Relaxed point defects in K2SrBr3Cl (P-4)

Each is one defect in a periodic cell, named by the atoms that it adds and removes. Nearby atoms may have rearranged, and its site needn't be the most stable one. Unless it was free, the lattice is the bulk crystal's, which may come from another functional.

One Br vacancy (Br23Cl8K16Sr8, charge +1), relaxed in r2SCAN:
55
Lattice="0 0 9.8372 13.4084 0 0 0 13.4084 0" pbc="T T T"
Sr 13.24 13.139 0.203
Br 4.788 4.141 0.297
Br 8.366 9.163 0.51
Br 11.666 10.631 0.577
K 4.103 0.969 0.85
K 2.357 6.047 1.209
K 9.022 12.453 1.178
K 11.108 7.435 1.387
Cl 7.422 1.707 1.826
Cl 5.801 11.928 1.778
Cl 12.57 4.681 1.86
Cl 0.983 8.62 1.987
Sr 9.979 3.234 2.238
Sr 3.436 10.173 2.276
Br 5.056 7.538 2.757
Br 11.675 0.726 2.934
Br 8.511 5.855 2.891
Br 1.674 12.743 2.865
K 5.793 4.328 3.509
K 0.802 2.598 3.559
K 7.726 9.042 3.722
K 12.566 10.888 3.802
Sr 6.567 0.068 4.282
Br 3.977 1.794 4.355
Br 9.116 11.8 4.412
Br 2.507 5.191 4.482
Br 10.946 8.297 4.674
Br 4.979 10.966 5.121
Br 8.271 2.511 5.156
Br 11.947 3.987 5.501
Br 1.588 9.299 5.515
Sr 0.035 6.698 5.559
K 4.337 7.751 6.003
K 9.223 5.708 6.103
K 10.697 0.76 6.161
K 2.431 12.664 6.255
Br 6.026 5.11 6.806
Br 7.542 8.424 6.932
Br 12.639 11.85 7.097
Sr 3.545 3.504 7.151
Cl 4.985 0.909 7.637
Sr 10.107 9.959 7.626
Cl 1.671 5.785 7.893
Cl 11.793 7.452 8.008
Cl 8.581 12.407 7.96
K 5.839 11.131 8.413
K 7.621 2.204 8.463
Br 1.368 1.939 8.592
K 12.427 4.295 8.677
K 0.923 9.08 8.729
Br 4.166 8.408 9.229
Br 9.194 4.93 9.323
Br 10.824 1.572 9.392
Br 2.568 11.722 9.395
Sr 6.678 6.702 9.686

One Br vacancy (Br23Cl8K16Sr8, charge -1), relaxed in r2SCAN:
55
Lattice="0 0 9.8372 13.4084 0 0 0 13.4084 0" pbc="T T T"
Sr 0.14 0.212 0.024
Sr 6.714 6.692 0.029
Br 8.442 9.206 0.546
Br 11.827 10.829 0.465
Br 5.069 4.185 0.564
K 4.056 1.019 1.114
K 9.17 12.472 1.152
K 2.246 5.724 1.278
K 11.173 7.57 1.341
Cl 5.843 11.815 1.827
Cl 7.57 1.617 1.865
Cl 0.97 8.491 1.901
Cl 12.45 4.884 1.969
Sr 10.027 3.298 2.293
Sr 3.395 10.095 2.26
Br 11.656 0.763 2.911
Br 8.399 5.866 2.91
Br 5.019 7.53 2.879
Br 1.705 12.554 2.918
K 0.888 2.507 3.544
K 7.682 9.07 3.746
K 12.528 10.901 3.697
K 5.694 4.32 3.765
Sr 6.671 0.008 4.259
Br 4.141 1.637 4.426
Br 9.216 11.749 4.423
Br 2.475 5.131 4.567
Br 10.91 8.291 4.622
Br 8.277 2.483 5.225
Br 5.109 10.902 5.194
Br 11.742 4.142 5.434
Br 1.641 9.244 5.402
Sr -0.001 6.678 5.495
K 10.908 0.856 6.129
K 4.285 7.644 6.123
K 2.497 12.554 6.125
K 9.092 5.717 6.152
Br 0.746 1.696 6.909
Br 12.604 11.669 6.91
Br 5.873 5.005 7.014
Br 7.535 8.405 6.98
Sr 10.12 10.008 7.574
Sr 3.233 3.315 7.7
Cl 4.92 0.893 7.882
Cl 1.643 5.952 7.909
Cl 8.557 12.43 7.935
Cl 11.772 7.515 7.969
K 7.554 2.263 8.525
K 5.82 11.192 8.482
K 0.927 9.125 8.675
K 12.596 4.208 8.75
Br 10.785 1.614 9.346
Br 4.227 8.428 9.32
Br 2.594 11.733 9.336
Br 9.246 4.991 9.353

One Br vacancy (Br23Cl8K16Sr8, atomic moments summing to 0.2 μB), relaxed in r2SCAN:
55
Lattice="0 0 9.8372 13.4084 0 0 0 13.4084 0" pbc="T T T"
Sr 13.347 13.297 0.106
Br 1.556 2.496 0.164
Br 4.951 4.163 0.389
Br 8.415 9.169 0.468
Br 11.75 10.716 0.525
K 4.235 0.949 1.005
K 9.098 12.444 1.136
K 2.255 5.816 1.187
K 11.143 7.508 1.342
Cl 7.51 1.633 1.808
Cl 5.863 11.81 1.765
Cl 12.478 4.795 1.858
Cl 0.985 8.51 1.891
Sr 3.408 10.108 2.204
Sr 10.011 3.27 2.251
Br 8.454 5.862 2.845
Br 5.038 7.53 2.751
Br 1.681 12.618 2.822
Br 11.69 0.738 2.873
K 0.869 2.531 3.581
K 5.75 4.334 3.596
K 7.692 9.062 3.678
K 12.534 10.906 3.757
Sr 6.641 0.01 4.237
Br 4.124 1.704 4.287
Br 9.197 11.763 4.397
Br 2.498 5.172 4.459
Br 10.913 8.292 4.62
Br 5.012 10.942 5.112
Br 8.273 2.474 5.164
Br 11.792 4.076 5.373
Br 1.586 9.269 5.413
Sr 0.007 6.675 5.468
K 4.289 7.69 6.002
K 10.829 0.822 6.118
K 9.112 5.702 6.081
K 2.405 12.697 6.113
Br 5.868 5.011 6.847
Br 7.514 8.401 6.909
Br 12.612 11.764 7.028
Sr 3.251 3.331 7.295
Sr 10.097 9.97 7.57
Cl 4.885 0.916 7.767
Cl 1.635 5.849 7.853
Cl 8.56 12.415 7.921
Cl 11.783 7.484 7.95
K 5.804 11.162 8.376
K 7.544 2.251 8.454
K 12.454 4.261 8.623
K 0.93 9.111 8.657
Br 4.173 8.428 9.218
Br 10.817 1.587 9.336
Br 9.196 4.949 9.282
Br 2.575 11.776 9.309
Sr 6.672 6.695 9.72
